Relaxed structures from a DFT study of a regular O atom near the interface of amorphous Al2O3 on β-Ga2O3(-201)

They can include metastable forms and reference structures, such as a clean host or a free molecule. Learned potentials proposed many of the starting structures, and made any amorphous part.

A reaction's end (Al48Ga60HO162, charge +1), relaxed in HSE06:
271
Lattice="10.5862 0 0 0.3246 10.5813 0 0 0 25.3893" pbc="T T T"
Al 0.46 9.942 0.034
Ga 5.968 8.693 0.121
Ga 3.672 6.664 0.232
Ga 7.826 0.158 0.418
Ga 9.876 2.244 0.379
Ga 1.682 4.244 0.448
O 3.373 4.861 0.813
O 5.445 6.952 0.768
O 7.611 9.083 1.014
O 0.988 2.672 1.074
O 0.404 5.53 1.071
O 4.766 9.964 1.099
O 9.588 0.472 1.175
O 3.887 1.918 1.24
O 6.203 4.029 1.165
O 8.393 6.146 1.17
O 6.654 1.45 1.252
O 2.607 7.704 1.288
O 10.487 8.502 1.312
O 1.843 10.435 1.319
O 8.807 3.399 1.4
Ga 6.447 5.899 2.018
Ga 4.336 3.771 2.086
Ga 2.074 1.609 2.237
Ga 8.686 8.038 2.188
Ga 3.213 9.286 2.165
Ga 1.038 7.2 2.255
Ga 5.064 0.804 2.421
Ga 7.267 2.912 2.485
Ga 9.372 4.959 2.484
Ga 10.842 10.115 2.633
O 2.755 3.224 3.15
O 4.93 5.325 3.113
O 7.109 7.376 3.139
O 3.313 0.393 3.298
O 5.504 2.531 3.335
O 9.892 6.725 3.264
O 7.665 4.644 3.363
O 2.073 6.037 3.429
O 4.286 8.194 3.415
O 1.482 8.839 3.413
O 9.249 9.463 3.444
O 0.617 1.089 3.477
O 6.455 10.263 3.502
O 8.325 1.774 3.595
O 10.519 3.933 3.563
Ga 3.781 6.505 3.96
Ga 5.983 8.546 4.013
Ga 1.654 4.367 4.068
Ga 7.789 0.113 4.156
Ga 10.005 2.273 4.154
Ga 9.761 6.878 5.138
Ga 3.199 0.516 5.16
Ga 5.383 2.644 5.197
Ga 7.565 4.765 5.215
Ga 1.386 8.951 5.255
O 4.899 0.956 5.713
O 7.079 3.079 5.75
O 9.27 5.203 5.726
O 0.856 7.275 5.74
O 3.072 9.428 5.748
O 1.5 4.483 5.933
O 3.674 6.601 5.865
O 5.868 8.705 5.896
O 7.69 0.256 5.997
O 2.069 1.707 5.973
O 9.876 2.387 6
O 4.232 3.834 5.952
O 6.417 5.955 5.958
O 8.617 8.049 5.958
O 10.8 10.16 5.992
Ga 4.856 5.38 6.943
Ga 4.102 8.349 6.943
Ga 0.507 1.132 6.986
Ga 8.107 2.026 7.017
Ga 2.683 3.249 6.972
Ga 10.292 4.14 6.99
Ga 1.903 6.23 6.957
Ga 7.056 7.488 6.958
Ga 9.236 9.586 6.985
Ga 6.257 10.481 6.975
O 9.316 0.776 8.006
O 6.544 1.446 8.002
O 0.92 2.9 7.996
O 8.729 3.574 8.009
O 3.106 5.022 7.988
O 0.348 5.661 7.999
O 5.278 7.125 7.978
O 2.526 7.781 7.951
O 7.459 9.228 7.992
O 4.715 9.894 7.973
O 1.542 0.064 8.224
O 3.721 2.19 8.215
O 5.891 4.32 8.219
O 8.084 6.424 8.222
O 10.27 8.524 8.227
Ga 3.24 0.505 8.76
Ga 5.403 2.645 8.786
Ga 7.576 4.761 8.8
Ga 9.779 6.848 8.787
Ga 1.383 8.959 8.768
Ga 5.177 7.241 9.842
Ga 9.203 0.896 9.859
Ga 0.797 3.031 9.852
Ga 2.987 5.139 9.853
Ga 7.354 9.348 9.852
O 0.308 1.349 10.412
O 2.493 3.462 10.412
O 4.674 5.578 10.438
O 6.863 7.675 10.43
O 9.038 9.799 10.423
O 3.128 0.627 10.625
O 8.048 2.089 10.648
O 10.224 4.22 10.639
O 4.016 8.423 10.626
O 1.263 9.078 10.631
O 6.197 10.549 10.628
O 5.298 2.758 10.655
O 7.478 4.878 10.672
O 1.84 6.32 10.677
O 9.673 6.977 10.658
Ga 1.357 0.269 11.62
Ga 6.483 1.512 11.64
Ga 8.672 3.641 11.647
Ga 4.644 9.967 11.621
Ga 3.534 2.398 11.659
Ga 5.701 4.517 11.7
Ga 0.261 5.751 11.673
Ga 7.893 6.617 11.705
Ga 2.462 7.863 11.655
Ga 10.088 8.723 11.657
O 1.985 1.799 12.641
O 10.706 10.276 12.625
O 4.731 1.163 12.715
O 6.925 3.283 12.731
O 4.13 3.948 12.671
O 6.328 6.05 12.709
O 8.528 8.161 12.666
O 2.877 9.606 12.664
O 9.709 2.575 12.846
O 9.119 5.407 12.771
O 0.685 7.53 12.777
O 7.509 0.442 12.862
O 1.288 4.673 12.865
O 5.673 8.901 12.856
O 3.464 6.844 12.961
Ga 9.217 0.89 13.335
Ga 0.821 2.99 13.388
Ga 2.961 5.147 13.432
Ga 7.363 9.337 13.402
Ga 5.167 7.251 13.47
Al 2.789 9.733 14.425
Al 4.658 1.2 14.508
Al 6.882 3.365 14.513
Al 9.143 5.476 14.582
Al 0.559 7.645 14.578
O 6.282 1.75 15.016
O 4.443 10.148 14.952
O 8.536 3.858 15.064
O 0.187 5.978 15.108
O 2.158 8.239 15.146
O 1.287 0.235 15.152
O 9.085 0.974 15.183
O 0.729 2.914 15.229
O 5.682 4.512 15.245
O 3.51 2.298 15.35
O 2.869 5.047 15.252
O 5.357 7.341 15.325
O 7.268 9.46 15.259
O 8.035 6.646 15.354
O 9.99 8.752 15.395
Al 1.846 1.704 16.011
Al 6.46 6.045 15.951
Al 7.311 0.632 16.085
Al 4.019 3.894 16.062
Al 9.629 2.714 16.181
Al 5.563 9.026 16.159
Al 10.511 10.35 16.16
Al 1.346 5.182 16.409
Al 8.474 8.286 16.412
Al 2.343 8.311 16.939
O 7.959 2.246 17.05
O 5.655 0.084 17.075
O 0.108 1.374 17.125
O 10.405 4.209 17.17
O 8.722 10.196 17.229
O 1.515 6.789 17.336
O 6.769 8.003 17.349
O 3.955 9.023 17.253
O 2.579 4.173 17.432
O 7.029 5.137 17.418
O 2.605 1.012 17.541
O 1.036 9.443 17.459
O 5.013 3.528 17.621
O 9.344 7.207 17.71
Al 4.092 0.111 17.913
Al 6.808 3.315 17.922
Al 1.076 0.417 18.285
Al 8.24 5.994 18.349
Al 3.753 4.131 18.715
Al 0.371 7.466 18.691
Al 7.795 0.534 18.798
Al 10.397 4.128 18.892
O 6.595 1.939 19.122
O 8.566 4.234 19.12
Al 6.633 8.27 19.117
O 4.168 5.566 19.644
O 10.754 5.759 19.552
O 2.104 7.916 19.625
O 4.366 0.447 19.661
O 7.497 6.785 19.727
O 4.93 8.345 19.707
O 7.554 9.634 19.695
O 9.13 0.72 19.885
O 0.519 2.876 19.855
O 10.304 8.598 19.93
O 1.158 0.178 19.955
O 3.501 2.955 20.008
H 8.29 4.109 20.039
Al 3.609 7.184 20.111
Al 5.208 2.077 20.281
Al 4.413 9.719 20.796
Al 10.533 1.273 20.911
Al 1.966 3.063 20.861
Al 1.231 9.113 20.859
Al 9.06 9.63 20.875
O 5.863 3.738 20.959
Al 5.032 5.304 21.333
Al 0.331 5.826 21.312
Al 7.982 6.539 21.428
O 1.661 4.66 21.68
O 9.212 5.225 21.787
O 4.092 6.862 21.787
O 2.915 9.43 21.766
O 8.65 8.06 21.936
O 10.594 10.257 21.916
O 5.41 1.492 21.966
O 1.569 1.818 21.971
O 0.897 7.325 22.006
O 6.401 6.257 22.073
O 5.548 9.332 22.075
O 9.492 2.233 22.226
O 8.144 10.573 22.313
O 4.281 4.392 22.729
Al 6.161 0.081 22.75
Al 5.619 3.142 22.771
Al 5.474 7.662 22.828
Al 8.893 3.739 22.939
Al 9.258 0.665 23.225
Al 2.653 4.767 23.18
O 7.193 3.714 23.503
Al 3.102 9.422 23.562
Al 1.735 1.726 23.7
Al 0.98 7.379 23.741
Al 8.624 8.31 23.691
O 6.913 7.978 23.982
O 3.056 0.541 24.105
O 2.059 3.417 24.153
O 2.205 6.148 24.208
O 9.863 7.055 24.238
O 4.266 8.172 24.177
O 1.523 8.963 24.258
O 0.232 1.036 24.361
O 5.278 2.423 24.406
O 9.763 4.191 24.403
O 9.412 9.745 24.4
O 6.199 10.508 24.498
O 8.269 1.686 24.675
Al 4.494 0.977 25.153
Al 6.819 2.883 25.166
Al 9.588 5.68 25.311

A reaction's end (Al48Ga60HO162, charge +1), relaxed in HSE06:
271
Lattice="10.5862 0 0 0.3246 10.5813 0 0 0 25.3893" pbc="T T T"
Al 0.454 9.937 0.031
Ga 5.957 8.688 0.122
Ga 3.665 6.658 0.225
Ga 7.828 0.149 0.43
Ga 9.868 2.256 0.355
Ga 1.683 4.233 0.441
O 3.37 4.853 0.812
O 5.437 6.946 0.771
O 7.602 9.076 1.017
O 0.982 2.665 1.071
O 0.394 5.511 1.07
O 4.753 9.955 1.103
O 9.586 0.471 1.173
O 3.878 1.91 1.236
O 6.201 4.014 1.151
O 8.385 6.132 1.169
O 6.643 1.436 1.254
O 2.601 7.693 1.29
O 10.48 8.495 1.317
O 1.838 10.428 1.318
O 8.814 3.387 1.418
Ga 6.447 5.891 2.011
Ga 4.333 3.763 2.081
Ga 2.067 1.603 2.232
Ga 8.683 8.03 2.186
Ga 3.206 9.278 2.164
Ga 1.032 7.191 2.252
Ga 5.059 0.796 2.414
Ga 7.264 2.904 2.474
Ga 9.372 4.949 2.485
Ga 10.837 10.111 2.63
O 4.93 5.316 3.11
O 7.108 7.37 3.14
O 2.753 3.217 3.15
O 3.309 0.389 3.297
O 5.5 2.527 3.331
O 9.889 6.717 3.264
O 7.659 4.638 3.361
O 2.07 6.032 3.432
O 4.281 8.189 3.418
O 1.479 8.835 3.413
O 9.245 9.458 3.445
O 0.613 1.083 3.479
O 6.449 10.259 3.506
O 8.316 1.77 3.601
O 10.517 3.931 3.574
Ga 3.78 6.497 3.954
Ga 5.98 8.54 4.01
Ga 9.999 2.268 4.149
Ga 1.654 4.36 4.067
Ga 7.784 0.108 4.156
Ga 9.763 6.877 5.136
Ga 3.201 0.517 5.156
Ga 5.385 2.644 5.191
Ga 7.565 4.763 5.209
Ga 1.388 8.95 5.252
O 4.9 0.957 5.717
O 9.268 5.204 5.73
O 0.856 7.276 5.744
O 7.078 3.08 5.755
O 3.073 9.43 5.752
O 1.503 4.482 5.935
O 3.676 6.6 5.864
O 5.871 8.704 5.897
O 7.693 0.255 5.999
O 2.074 1.706 5.977
O 9.877 2.385 6
O 4.237 3.833 5.953
O 6.421 5.953 5.96
O 8.622 8.048 5.962
O 10.806 10.159 5.998
Ga 4.859 5.38 6.941
Ga 4.106 8.349 6.939
Ga 0.512 1.132 6.984
Ga 8.111 2.026 7.016
Ga 2.688 3.249 6.971
Ga 10.295 4.14 6.985
Ga 1.908 6.229 6.955
Ga 7.059 7.487 6.955
Ga 9.239 9.587 6.985
Ga 6.261 10.482 6.973
O 9.321 0.779 8.01
O 6.55 1.445 8.008
O 0.924 2.902 7.996
O 8.735 3.573 8.015
O 3.111 5.025 7.99
O 0.352 5.66 8.001
O 5.282 7.127 7.977
O 2.531 7.782 7.952
O 7.464 9.23 7.993
O 4.721 9.893 7.976
O 1.547 0.07 8.232
O 3.726 2.195 8.221
O 5.895 4.324 8.224
O 8.086 6.428 8.228
O 10.273 8.529 8.233
Ga 3.248 0.507 8.758
Ga 5.409 2.648 8.787
Ga 7.581 4.763 8.798
Ga 9.784 6.849 8.783
Ga 1.389 8.962 8.766
Ga 0.808 3.037 9.848
Ga 5.184 7.248 9.838
Ga 7.362 9.356 9.849
Ga 9.211 0.903 9.861
Ga 2.995 5.147 9.854
O 0.316 1.359 10.42
O 2.501 3.471 10.417
O 4.682 5.587 10.441
O 6.868 7.685 10.433
O 9.043 9.809 10.431
O 3.147 0.635 10.628
O 4.022 8.43 10.626
O 1.27 9.089 10.634
O 6.209 10.556 10.637
O 8.059 2.093 10.662
O 5.312 2.766 10.66
O 10.238 4.22 10.652
O 7.487 4.881 10.675
O 1.845 6.333 10.672
O 9.681 6.982 10.656
Ga 1.366 0.274 11.619
Ga 6.492 1.519 11.648
Ga 4.652 9.974 11.617
Ga 3.555 2.409 11.66
Ga 8.682 3.646 11.653
Ga 5.71 4.527 11.704
Ga 0.273 5.764 11.671
Ga 7.903 6.621 11.696
Ga 2.469 7.87 11.655
Ga 10.1 8.733 11.657
O 2.007 1.802 12.635
O 10.712 10.289 12.636
O 4.762 1.187 12.738
O 6.941 3.294 12.748
O 4.14 3.961 12.669
O 6.338 6.061 12.708
O 8.541 8.162 12.665
O 2.887 9.616 12.663
O 9.13 5.417 12.77
O 0.689 7.548 12.783
O 7.511 0.451 12.882
O 9.715 2.582 12.865
O 1.304 4.694 12.864
O 5.676 8.911 12.852
O 3.466 6.854 12.96
Ga 0.842 3.003 13.344
Ga 9.22 0.897 13.355
Ga 7.37 9.335 13.382
Ga 2.977 5.156 13.45
Ga 5.169 7.259 13.458
Al 2.801 9.752 14.422
Al 4.7 1.222 14.533
Al 6.911 3.389 14.528
Al 9.16 5.513 14.576
Al 0.56 7.671 14.587
O 4.454 10.168 14.948
O 1.306 0.273 15.14
O 6.34 1.773 15.083
O 8.574 3.887 15.076
O 0.199 6.005 15.115
O 9.061 0.975 15.207
O 0.794 2.934 15.188
O 5.703 4.526 15.243
O 2.152 8.272 15.156
O 7.272 9.44 15.246
O 2.907 5.07 15.265
O 8.031 6.67 15.335
O 5.345 7.358 15.312
O 3.569 2.326 15.377
O 9.983 8.779 15.424
Al 6.448 6.075 15.943
Al 1.904 1.733 15.996
Al 7.274 0.522 16.051
Al 9.78 2.845 16.133
Al 4.08 3.925 16.114
Al 10.547 10.393 16.141
Al 5.539 9.02 16.167
Al 1.403 5.212 16.444
Al 8.466 8.236 16.41
O 5.635 0.09 17.047
Al 2.322 8.345 16.957
O 0.115 1.424 17.107
O 8.188 2.469 17.173
O 10.532 4.226 17.181
O 6.747 8.056 17.346
O 3.941 9.042 17.251
O 8.642 10.295 17.295
O 2.674 4.201 17.424
O 6.952 5.272 17.43
O 1.509 6.819 17.352
O 1.037 9.509 17.44
O 2.612 1.044 17.54
O 5.108 3.564 17.708
O 9.321 7.213 17.719
Al 4.084 0.124 17.902
H 8.685 2.073 17.905
Al 6.935 3.526 18.196
Al 1.075 0.47 18.282
Al 8.237 5.975 18.395
Al 3.793 4.13 18.748
Al 0.344 7.439 18.72
Al 7.672 0.401 18.907
Al 10.247 4.151 18.919
O 8.488 4.296 19.028
O 6.622 1.901 19.102
Al 6.578 8.212 19.128
O 4.371 0.432 19.646
O 10.709 5.772 19.571
O 2.072 7.926 19.627
O 4.135 5.575 19.677
O 7.465 6.787 19.746
O 4.881 8.329 19.709
O 0.444 2.881 19.843
O 7.484 9.55 19.784
O 1.119 0.197 19.947
O 9.07 0.694 19.882
O 10.279 8.597 19.932
O 3.457 2.927 19.993
Al 3.562 7.182 20.146
Al 5.194 2.064 20.252
Al 1.912 3.059 20.827
Al 4.401 9.711 20.794
Al 10.474 1.278 20.902
O 5.801 3.723 20.907
Al 1.209 9.128 20.853
Al 9.043 9.569 20.923
Al 5.009 5.299 21.336
Al 0.309 5.821 21.329
Al 7.97 6.483 21.426
O 1.647 4.653 21.668
O 9.227 5.23 21.846
O 4.069 6.857 21.814
O 2.897 9.433 21.755
O 5.411 1.472 21.94
O 10.573 10.242 21.913
O 1.533 1.821 21.956
O 0.893 7.321 22.011
O 8.643 8.011 21.952
O 6.382 6.233 22.081
O 5.522 9.316 22.082
O 9.464 2.202 22.232
O 8.129 10.534 22.33
Al 5.598 3.12 22.745
O 4.271 4.377 22.727
Al 6.142 0.062 22.751
Al 5.464 7.645 22.836
Al 8.874 3.726 22.908
Al 9.242 0.647 23.232
Al 2.639 4.753 23.167
O 7.172 3.687 23.473
Al 3.09 9.41 23.555
Al 1.715 1.719 23.679
Al 0.97 7.365 23.745
Al 8.614 8.282 23.703
O 6.9 7.964 23.988
O 3.036 0.532 24.093
O 2.045 3.407 24.145
O 2.192 6.128 24.209
O 4.251 8.162 24.184
O 9.858 7.032 24.252
O 1.514 8.951 24.26
O 0.219 1.026 24.357
O 5.257 2.403 24.387
O 9.729 4.141 24.413
O 9.407 9.724 24.405
O 6.17 10.492 24.496
O 8.247 1.668 24.677
Al 4.471 0.965 25.144
Al 6.797 2.865 25.142
Al 9.576 5.647 25.309
